Relaxed structures: Zn0.1875Cd0.8125Se/Zn0.4375Cd0.0625Mg0.5S0.5Se0.5 on InP(001)

Each layer is strained to the substrate's lattice, and an alloy is one quasirandom cell.

Bulk Zn0.4375Cd0.0625Mg0.5S0.5Se0.5, strained in its (001) plane (1 Cd, 8 Mg, 8 S, 8 Se and 7 Zn atoms), relaxed in r2SCAN+rVV10:
32
Lattice="8.3226 0 0 0 8.3226 0 0 0 10.7548" pbc="T T T"
Mg 4.046 4.199 0.639
Mg 0.105 4.267 0.71
Mg 4.112 8.309 0.705
Zn 0.033 8.225 0.778
Se 6.229 4.233 1.988
S 6.288 8.222 1.956
S 2.087 4.175 2.102
S 2.02 8.297 2.057
Mg 6.301 1.987 3.269
Zn 2.042 2.058 3.252
Zn 2.104 6.25 3.298
Zn 6.217 6.303 3.309
S 4.152 6.231 4.483
Se 4.101 2.099 4.565
Se 0.089 2.062 4.739
Se 0.012 6.253 4.654
Mg 4.152 4.266 5.929
Zn 0.033 4.191 6.039
Cd 4.085 8.237 6.023
Zn 0.09 8.284 6.068
Se 6.284 4.182 7.373
Se 2.053 4.251 7.439
Se 6.338 8.301 7.397
S 1.985 8.24 7.455
Mg 2.085 2.008 8.757
Mg 6.2 2.078 8.828
Zn 2.051 6.322 8.804
Mg 6.278 6.245 8.886
S 4.119 2.065 10.135
S 0.1 6.325 10.143
S 4.068 6.277 10.06
Se 0.012 2.009 10.237

A superlattice of the two layers (21 Cd, 12 Mg, 12 S, 36 Se and 15 Zn atoms), relaxed in r2SCAN:
96
Lattice="8.3226 0 0 0 8.3226 0 0 0 34.8265" pbc="T T T"
Cd 0.004 4.18 0.708
Cd 4.151 4.224 0.695
Zn 0.027 8.301 0.747
Cd 4.146 8.272 0.77
Se 1.959 8.3 2.248
Se 6.372 8.312 2.207
Se 2.075 4.176 2.317
Se 6.243 4.171 2.301
Cd 2.006 2.059 3.875
Cd 6.317 2.053 3.863
Cd 1.999 6.258 3.914
Cd 6.328 6.269 3.886
Se 4.165 2.071 5.371
Se 4.17 6.249 5.385
Se 8.319 2.079 5.603
Se 8.316 6.24 5.632
Cd 4.161 0.003 6.981
Zn 8.321 0.006 6.969
Cd 4.162 4.156 6.977
Zn 8.32 4.152 6.976
Se 1.964 0 8.428
Se 6.357 0 8.428
Se 1.961 4.159 8.447
Se 6.361 4.159 8.448
Cd 2.007 2.068 10.056
Cd 6.312 2.068 10.053
Cd 2.008 6.253 10.057
Cd 6.312 6.252 10.055
Se 4.162 2.094 11.564
Se 4.162 6.225 11.573
Se 8.318 1.977 11.76
Se 8.319 6.344 11.765
Cd 4.169 0.003 13.165
Zn 8.31 0.003 13.216
Cd 4.165 4.154 13.206
Cd 8.319 4.158 13.24
Se 1.982 0.015 14.642
Se 6.337 0.009 14.678
Se 2.09 4.142 14.823
Se 6.232 4.148 14.837
Cd 2.066 6.307 16.312
Cd 2.045 2.009 16.371
Cd 6.279 2.024 16.394
Cd 6.263 6.294 16.357
Se 4.144 6.273 17.923
Se 0.012 1.987 18.046
Se 4.152 2.036 17.958
Se 0.026 6.32 17.971
Mg 0.076 4.184 19.368
Mg 4.086 4.168 19.358
Zn 0.024 8.273 19.451
Mg 4.148 8.3 19.454
Se 6.25 4.211 20.722
S 6.314 8.249 20.692
S 2.014 8.308 20.737
S 2.074 4.164 20.76
Mg 6.308 1.995 22.01
Zn 2.043 2.065 21.95
Zn 2.091 6.244 21.973
Zn 6.229 6.304 22.013
S 4.143 6.227 23.166
Se 4.095 2.104 23.274
Se 0.02 6.258 23.36
Se 0.1 2.063 23.452
Mg 4.14 4.271 24.629
Zn 0.03 4.196 24.74
Cd 4.085 8.231 24.722
Zn 0.092 8.286 24.783
Se 6.274 4.194 26.07
Se 2.051 4.254 26.136
Se 6.335 8.305 26.109
S 1.989 8.242 26.165
Mg 2.097 2.015 27.445
Mg 6.204 2.091 27.527
Zn 2.046 6.318 27.508
Mg 6.274 6.247 27.598
S 4.123 2.071 28.825
S 0.096 6.313 28.846
S 4.066 6.26 28.753
Se 0.021 2.028 28.929
Mg 4.04 4.192 30.096
Mg 4.115 8.297 30.123
Mg 0.105 4.268 30.192
Zn 0.036 8.232 30.211
Se 6.216 4.256 31.448
S 6.27 8.225 31.365
S 2.041 8.3 31.473
S 2.094 4.187 31.583
Zn 2.056 2.043 32.691
Mg 6.28 1.987 32.665
Zn 2.128 6.284 32.769
Zn 6.174 6.336 32.767
Se 4.116 2.055 34.018
S 4.15 6.282 34.004
Se 0.058 1.957 34.114
Se 8.316 6.366 34.067
